Relaxed structures from a DFT study of the aqueous equilibrium [Ce(HO2)(H2O)7]³⁺ ⇌ [Ce(O2)(H2O)6]²⁺ + H2O + H⁺; ligand, in any protonation state: peroxide

They can include metastable forms and fragments. Learned potentials proposed many of the starting structures.

A dissolved species (1 Ce, 15 H and 9 O atoms, charge +3, singlet), relaxed in B3LYP-D4 in a continuum of water:
25
pbc="F F F"
Ce 0.037 0.283 0.005
O -0.376 2.337 -0.509
O 0.307 2.097 -1.729
O -1.833 -0.008 -1.624
O 2.344 1.177 0.08
O 0.904 -0.942 -1.944
O -1.252 -1.646 0.853
O 1.626 -1.561 0.682
O 0.594 0.628 2.387
O -1.928 1.167 1.263
H -0.408 2.015 -2.395
H -2.698 0.322 -1.328
H -1.988 -0.915 -1.936
H 3.061 0.521 0.1
H 2.605 1.849 -0.571
H 1.863 -1.099 -1.965
H 0.678 -0.56 -2.809
H -0.898 -2.53 0.656
H -2.196 -1.675 0.624
H 1.534 -2.398 0.196
H 1.57 -1.797 1.623
H 1.48 0.359 2.681
H -0.028 0.265 3.04
H -2.355 0.565 1.894
H -2.644 1.546 0.727

A dissolved species (1 Ce, 17 H and 10 O atoms, charge +3, singlet), relaxed in B3LYP-D4 in a continuum of water:
28
pbc="F F F"
Ce -0.072 0.21 -0.11
O -0.483 2.282 -0.604
O 0.852 2.532 -0.209
O 0.043 1.536 2.128
O 0.944 -2.013 -0.756
O -1.214 0.179 -2.324
O -2.39 0.799 0.64
O -0.24 -1.365 1.872
O 2.207 0.125 0.904
O -1.749 -1.694 -0.444
O 1.567 0.563 -2.022
H -0.768 1.578 2.66
H 2.845 0.786 0.587
H -2.593 -1.417 -0.838
H 1.741 -1.984 -1.309
H -2.516 1.674 1.043
H -1.187 -0.641 -2.845
H 0.159 -2.234 1.694
H 2.501 0.55 -1.756
H -2.852 0.167 1.215
H 0.308 -2.581 -1.222
H -1.987 -2.159 0.376
H 0.768 2.824 0.727
H -0.967 0.892 -2.934
H 1.491 -0.086 -2.741
H 2.659 -0.733 0.849
H 0.184 -1.046 2.685
H 0.749 1.256 2.733

A dissolved species (1 Ce, 19 H and 11 O atoms, charge +3, singlet), relaxed in B3LYP-D4 in a continuum of water:
31
pbc="F F F"
Ce 0.062 -0.064 -0.102
O 2.138 -0.169 -0.563
O 3.276 0.271 0.106
O -1.437 1.441 1.345
O 0.892 2.328 -0.408
O -1.531 1.739 -1.344
O 1.204 -1.775 1.496
O -1.411 -1.268 1.582
O -2.047 -0.997 -1.255
O 1.405 0.974 1.887
O 0.183 -2.46 -0.929
O 0.3 0.039 -2.61
H 2.901 0.63 0.952
H -1.314 1.282 2.295
H -1.248 2.385 1.219
H 1.751 2.408 -0.853
H 0.235 2.742 -0.995
H -1.716 1.53 -2.274
H -2.399 1.873 -0.932
H 0.865 -1.798 2.406
H 2.163 -1.657 1.581
H -2.346 -1.012 1.525
H -1.403 -2.235 1.486
H -2.219 -1.918 -1.002
H -2.863 -0.511 -1.053
H 1.314 0.563 2.762
H 1.231 1.922 2.006
H 0.863 -2.944 -0.432
H 0.404 -2.565 -1.869
H -0.397 -0.45 -3.079
H 1.142 -0.304 -2.95

A dissolved species (1 Ce, 15 H and 9 O atoms, charge +3, singlet), relaxed in B3LYP-D4 in a continuum of water:
25
pbc="F F F"
Ce 0.127 0.22 0.164
O 1.516 1.823 0.558
O 1.011 2.399 -0.636
O 0.043 -2.159 -0.519
O -1.486 1.987 0.797
O -1.114 0.546 -1.933
O -2.143 -0.734 0.635
O 1.827 -0.045 -1.69
O 2.107 -0.926 1.176
O -0.115 0.086 2.618
H 1.689 2.187 -1.315
H 0.717 -2.45 -1.156
H -0.801 -2.527 -0.827
H -1.375 2.868 0.402
H -2.421 1.751 0.681
H -1.647 1.356 -1.998
H -1.697 -0.182 -2.208
H -2.621 -1.078 -0.138
H -2.159 -1.447 1.296
H 1.468 -0.372 -2.531
H 2.585 -0.615 -1.479
H 2.947 -0.438 1.148
H 2.309 -1.828 0.879
H -0.981 0.287 3.009
H 0.216 -0.709 3.067

A dissolved species (1 Ce, 17 H and 10 O atoms, charge +3, singlet), relaxed in B3LYP-D4 in a continuum of water:
28
pbc="F F F"
Ce -0.306 0.059 -0.071
O -2.283 1.604 -0.229
O -2.469 0.205 -0.125
O 0.365 2.46 -0.612
O 1.1 -1.691 1.059
O 1.44 0.974 1.62
O -1.564 -2.116 0.557
O -0.095 -1.843 -1.68
O -1.079 0.315 2.3
O 2.001 0.173 -1.109
O -0.668 0.731 -2.469
H -2.507 1.947 0.662
H -0.18 3.133 -0.171
H 1.286 2.693 -0.409
H 1.835 -1.33 1.581
H 1.483 -2.375 0.485
H 2.271 1.193 1.168
H 1.158 1.797 2.052
H -2.504 -2.027 0.783
H -1.147 -2.53 1.33
H -0.447 -2.662 -1.291
H 0.785 -2.056 -2.032
H -0.457 0.063 3.003
H -1.907 -0.154 2.496
H 1.983 0.388 -2.056
H 2.511 -0.65 -1.035
H -0.251 1.588 -2.66
H -0.354 0.112 -3.147

A dissolved species (1 Ce, 13 H and 8 O atoms, charge +3, singlet), relaxed in B3LYP-D4 in a continuum of water:
22
pbc="F F F"
Ce 0.294 -0.077 -0.165
O 1.948 -1.78 0.509
O 1.476 -1.735 -0.827
O 2.416 1.132 -0.245
O -1.581 1.342 0.569
O 0.032 1.605 -1.936
O -1.113 -1.695 1.018
O -1.037 -1.099 -1.94
O 0.744 0.441 2.165
H 1.497 -2.556 0.905
H 2.429 2.002 0.191
H 2.824 1.261 -1.118
H -2.129 1.703 -0.15
H -2.196 0.935 1.203
H -0.827 1.65 -2.39
H 0.268 2.521 -1.71
H -1.967 -1.937 0.62
H -1.285 -1.529 1.96
H -1.91 -0.726 -2.148
H -1.14 -2.065 -1.944
H 0.035 0.81 2.719
H 1.221 -0.204 2.714

A dissolved species (1 Ce, 17 H and 10 O atoms, charge +3, singlet), relaxed in B3LYP-D4 in a continuum of water:
28
pbc="F F F"
Ce 0.212 0.294 -0.332
O -2.155 0.072 2.497
O -1.192 -0.834 1.944
O -1.465 -1.526 -0.791
O 0.802 2.093 -1.103
O 1.121 -1.821 0.731
O 0.657 1.434 1.842
O -0.935 0.518 -2.58
O 1.414 -0.926 -2.127
O 2.694 0.502 0.186
O -1.928 1.42 0.153
H 1.723 -1.823 -1.919
H -0.137 1.707 2.331
H -1.032 1.434 -2.888
H 2.01 -2.098 0.452
H -2.251 1.143 1.041
H 3.037 -0.003 0.941
H -1.738 -1.948 0.042
H 1.555 2.642 -0.822
H -2.921 -0.509 2.669
H -1.893 2.39 0.156
H 0.555 -2.603 0.629
H -1.823 0.128 -2.619
H -1.154 -2.246 -1.366
H 3.257 0.26 -0.568
H 0.904 -0.994 -2.951
H 1.222 2.222 1.788
H -0.539 -0.928 2.664

A dissolved species (1 Ce, 15 H and 9 O atoms, charge +3, singlet), relaxed in B3LYP-D4 in a continuum of water:
25
pbc="F F F"
Ce 0.19 0.182 0.06
O 1.42 0.889 2.102
O 1.988 1.098 0.82
O 0.246 1.645 -1.93
O -0.744 2.369 0.736
O -0.49 -1.792 -1.29
O -1.266 -0.568 1.917
O -2.194 0.42 -0.704
O 1.276 -1.806 1.164
O 2.062 -0.554 -1.418
H 2.851 0.012 -1.444
H -0.391 2.783 1.542
H -2.796 -0.288 -0.417
H -0.504 2.248 -2.066
H 0.094 -2.567 -1.224
H -2.17 -0.21 1.934
H 1.91 -2.28 0.6
H -2.279 0.459 -1.672
H 1.891 0.102 2.452
H -0.906 -0.421 2.808
H -1.393 -2.124 -1.154
H 0.415 1.219 -2.787
H 0.666 -2.479 1.507
H -1.712 2.407 0.809
H 1.838 -0.743 -2.345

A dissolved species (1 Ce, 13 H and 8 O atoms, charge +3, singlet), relaxed in B3LYP-D4 in a continuum of water:
22
pbc="F F F"
Ce -0.135 -0.028 -0.328
O -1.06 1.867 -1.617
O -1.778 0.647 -1.516
O 1.708 1.566 -0.279
O -2.02 -1.044 0.862
O -0.805 1.576 1.406
O 1.246 -0.787 1.55
O 0.081 -2.447 -0.646
O 0.951 -0.263 -2.51
H -1.161 1.215 2.235
H 1.168 -1.723 1.805
H 1.554 2.459 -0.632
H -1.835 -1.547 1.673
H -0.144 -3.039 0.092
H 0.502 -0.805 -3.181
H -2.789 -0.483 1.057
H 0.922 -2.771 -1.01
H 1.887 -0.527 -2.525
H -0.148 2.246 1.656
H 2.202 1.676 0.55
H -1.531 2.482 -1.015
H 1.186 -0.271 2.372

A dissolved species (1 Ce, 15 H and 9 O atoms, charge +3, singlet), relaxed in B3LYP-D4 in a continuum of water:
25
pbc="F F F"
Ce -0.065 -0.159 -0.212
O 0.681 -0.97 -2.449
O -0.616 -1.277 -1.971
O 1.377 -2.205 -0.011
O -2.526 0.025 -0.68
O -0.342 1.819 -1.654
O -1.097 1.605 1.215
O 1.075 -0.06 2.026
O 2.183 0.737 -0.597
O -1.29 -1.713 1.246
H 1.209 -1.779 -2.269
H 2.282 -2.074 0.319
H 1.004 -2.936 0.51
H -2.792 0.066 -1.613
H -2.963 0.77 -0.238
H 0.255 2.571 -1.498
H -1.237 2.191 -1.721
H -0.871 2.527 1.009
H -1.077 1.527 2.183
H 1.233 0.835 2.372
H 1.928 -0.521 2.081
H 2.417 1.046 -1.488
H 2.512 1.408 0.025
H -2.26 -1.652 1.237
H -1.023 -1.782 2.178

A dissolved species with 12 outer waters (1 Ce, 39 H and 21 O atoms, charge +3, singlet), relaxed in B3LYP-D4 in a continuum of water:
61
pbc="F F F"
Ce 1.05 1.039 -0.14
O 2.844 2.24 -0.451
O 2.22 2.654 -1.661
O 0.572 -1.333 0.183
O 0.034 3.301 0.034
O -0.221 1.118 -2.25
O -1.307 0.769 0.543
O 2.295 -0.117 -1.971
O 3.022 -0.029 1.05
O 0.966 1.411 2.27
H 2.617 2.068 -2.34
H 1.145 -2.023 -0.241
H -0.355 -1.653 0.017
H -0.698 3.41 -0.62
H -0.364 3.437 0.929
H -0.789 1.926 -2.287
H -0.831 0.358 -2.369
H -2.049 0.896 -0.096
H -1.614 0.086 1.187
H 1.713 -0.714 -2.506
H 3.014 -0.697 -1.63
H 2.781 -0.448 1.891
H 3.452 -0.74 0.512
H 0.269 2.064 2.538
H 0.784 0.557 2.73
O -0.447 -4.897 -0.135
H -0.291 -5.305 0.733
H -0.789 -5.618 -0.688
O -1.89 3.24 -1.911
H -2.634 2.62 -1.73
H -2.208 3.893 -2.552
O -3.344 1.031 -1.267
H -4.247 0.825 -0.981
H -3.047 0.272 -1.814
O 3.941 -1.892 -0.681
H 3.31 -2.64 -0.785
H 4.829 -2.234 -0.862
O -1.907 -1.107 -2.48
H -1.974 -1.669 -1.667
H -2.487 -1.509 -3.145
O -1.844 -2.487 -0.155
H -2.165 -2.214 0.731
H -1.488 -3.4 -0.078
O 0.48 -1.2 2.975
H 1.013 -1.797 3.522
H 0.666 -1.437 2.039
O -0.803 3.398 2.631
H -1.727 3.216 2.858
H -0.51 4.146 3.214
O -2.164 -1.19 2.269
H -1.318 -1.291 2.765
H -2.849 -0.997 2.927
O 1.714 -3.408 -1.148
H 1.355 -3.05 -1.991
H 1.042 -4.045 -0.82
O 0.693 -1.926 -3.247
H -0.244 -1.683 -3.072
H 0.759 -2.08 -4.201
O 0.154 5.433 4.157
H 0.274 5.196 5.091
H -0.405 6.226 4.176

A dissolved species with 12 outer waters (1 Ce, 39 H and 21 O atoms, charge +3, singlet), relaxed in B3LYP-D4 in a continuum of water:
61
pbc="F F F"
Ce 1.295 0.897 0.539
O 2.782 2.479 0.743
O 2.338 2.882 -0.549
O 1.269 -1.495 0.234
O -0.14 2.918 0.693
O 0.241 0.932 -1.693
O -1.128 0.025 0.864
O 3.16 0.347 -1.029
O 3.069 0.026 2.057
O 0.64 1.189 2.863
H 2.99 2.462 -1.153
H 1.272 -1.979 -0.635
H 0.767 -2.047 0.881
H -0.473 3.19 -0.204
H -0.926 2.839 1.254
H -0.187 1.806 -1.878
H -0.494 0.262 -1.749
H -1.422 -0.415 0.018
H -1.106 -0.674 1.536
H 2.87 -0.03 -1.902
H 3.828 -0.266 -0.643
H 3.748 -0.5 1.574
H 2.661 -0.568 2.73
H -0.222 1.592 3.16
H 0.78 0.359 3.38
O -4.115 0.277 -2.531
H -4.149 0.368 -3.497
H -4.942 -0.174 -2.293
O 2.059 -0.487 -3.343
H 1.33 0.097 -3.051
H 1.774 -1.379 -3.038
O 1.39 -1.241 3.815
H 0.877 -1.941 3.347
H 1.525 -1.552 4.722
O -3.592 2.672 -1.151
H -3.498 2.382 -0.216
H -3.829 1.856 -1.643
O -1.779 -0.824 -1.571
H -1.676 -1.744 -1.904
H -2.632 -0.483 -1.927
O -1.076 3.288 -1.781
H -0.996 4.08 -2.333
H -2.05 3.118 -1.633
O -1.635 2.356 3.686
H -2.329 2.163 3.013
H -1.974 1.994 4.519
O 1.26 -2.824 -2.096
H 1.822 -3.613 -2.128
H 0.341 -3.131 -2.287
O 4.854 -1.257 0.412
H 4.795 -2.221 0.308
H 5.802 -1.061 0.477
O 0.024 -2.979 2.165
H -0.946 -2.983 2.211
H 0.284 -3.914 2.182
O -1.38 -3.394 -2.519
H -1.772 -4.12 -2.008
H -1.656 -3.55 -3.437
O -3.205 1.724 1.475
H -3.998 1.219 1.714
H -2.521 1.049 1.249

A dissolved species with 12 outer waters (1 Ce, 41 H and 22 O atoms, charge +3, singlet), relaxed in B3LYP-D4 in a continuum of water:
64
pbc="F F F"
Ce -1.142 1.266 -0.059
O -1.873 3.322 0.027
O -0.512 3.676 0.228
O -0.904 2.331 2.395
O 0.156 -0.442 -1.419
O -2.71 1.582 -1.991
O -3.448 1.285 0.938
O -0.998 -0.425 1.706
O 1.168 1.371 0.683
O -2.552 -0.83 -0.587
O 0.059 2.305 -2.096
H -1.753 2.366 2.889
H 1.797 1.809 0.064
H -2.51 -1.034 -1.544
H 1.099 -0.26 -1.655
H -3.546 1.621 1.861
H -2.54 0.89 -2.67
H -1.04 -1.386 1.512
H 1.013 2.486 -1.894
H -3.819 0.389 0.921
H 0.114 -1.421 -1.297
H -2.247 -1.645 -0.133
H -0.425 3.633 1.214
H -2.569 2.45 -2.443
H 0.07 1.667 -2.828
H 1.604 0.542 1.02
H -0.389 -0.277 2.469
H -0.276 1.82 2.948
O 2.561 -3.909 -0.129
H 2.899 -4.817 -0.169
H 2.146 -3.805 0.763
O -1.329 -2.981 0.807
H -1.944 -3.7 1.014
H -0.843 -3.229 -0.023
O 2.432 -0.738 1.753
H 3.158 -0.973 1.133
H 1.942 -1.582 1.885
O 0.227 -3.178 -1.34
H 1.105 -3.525 -1.042
H 0.023 -3.617 -2.18
O -3.442 2.329 3.461
H -3.658 1.76 4.217
H -3.906 3.166 3.624
O 2.805 -0.138 -2.099
H 3.341 -0.713 -1.494
H 3.02 -0.422 -3
O 4.091 -1.664 -0.274
H 5.05 -1.805 -0.283
H 3.675 -2.562 -0.266
O -1.939 3.983 -3.103
H -1.917 4.026 -4.071
H -1.06 3.637 -2.842
O 0.709 0.427 3.66
H 1.56 0.144 3.272
H 0.71 0.117 4.578
O 1.178 -3.197 2.107
H 1.198 -3.614 2.982
H 0.24 -3.208 1.818
O 2.636 2.42 -1.345
H 2.922 1.547 -1.715
H 3.364 3.049 -1.462
O -1.91 -0.66 -3.311
H -0.988 -0.614 -2.985
H -1.883 -1.047 -4.198

A dissolved species with 12 outer waters (1 Ce, 41 H and 22 O atoms, charge +3, singlet), relaxed in B3LYP-D4 in a continuum of water:
64
pbc="F F F"
Ce -0.133 0.798 -0.189
O -0.847 2.844 -0.452
O 0.45 3.251 -0.042
O -0.254 2.095 2.131
O 1.298 -1.145 -1.031
O -1.309 0.844 -2.376
O -2.557 0.976 0.519
O -0.235 -0.828 1.78
O 2.075 0.939 0.866
O -1.508 -1.358 -0.717
O 1.33 1.653 -2.017
H -1.162 2.34 2.441
H 2.82 1.208 0.276
H -2.434 -1.143 -1.011
H 2.17 -0.939 -1.454
H -2.732 1.751 1.101
H -1.097 0.186 -3.09
H 0.32 -1.632 1.623
H 2.244 1.846 -1.712
H -2.801 0.202 1.083
H 0.854 -1.769 -1.652
H -1.615 -1.873 0.098
H 0.364 3.284 0.947
H -1.226 1.717 -2.791
H 1.444 1.139 -2.854
H 2.432 0.251 1.479
H 0.126 -0.43 2.61
H 0.207 1.649 2.873
O -3.841 0.759 4.203
H -3.405 0.643 5.061
H -3.505 0.022 3.639
O 0.968 0.373 3.918
H 1.823 -0.062 3.699
H 0.746 0.115 4.825
O 3.015 -0.912 2.643
H 3.971 -1.027 2.743
H 2.671 -1.732 2.218
O 3.592 -0.672 -2.443
H 3.092 -0.435 -3.26
H 4.154 -1.428 -2.672
O 1.819 0.24 -4.311
H 2.017 0.756 -5.106
H 0.953 -0.208 -4.476
O 1.602 -2.731 1.182
H 1.615 -2.317 0.287
H 1.513 -3.687 1.051
O -0.635 -0.908 -4.325
H -1.233 -1.054 -5.073
H -0.542 -1.773 -3.855
O -2.912 -1.05 2.349
H -3.303 -1.922 2.187
H -1.937 -1.165 2.274
O -2.829 2.708 2.626
H -3.251 2.101 3.29
H -3.162 3.6 2.8
O -0.221 -2.878 -2.561
H -0.885 -2.586 -1.896
H -0.2 -3.847 -2.539
O 3.89 1.613 -1.018
H 4.066 0.8 -1.548
H 4.688 2.161 -1.044
O -3.987 -0.545 -1.43
H -3.855 0.232 -0.853
H -4.718 -1.036 -1.023
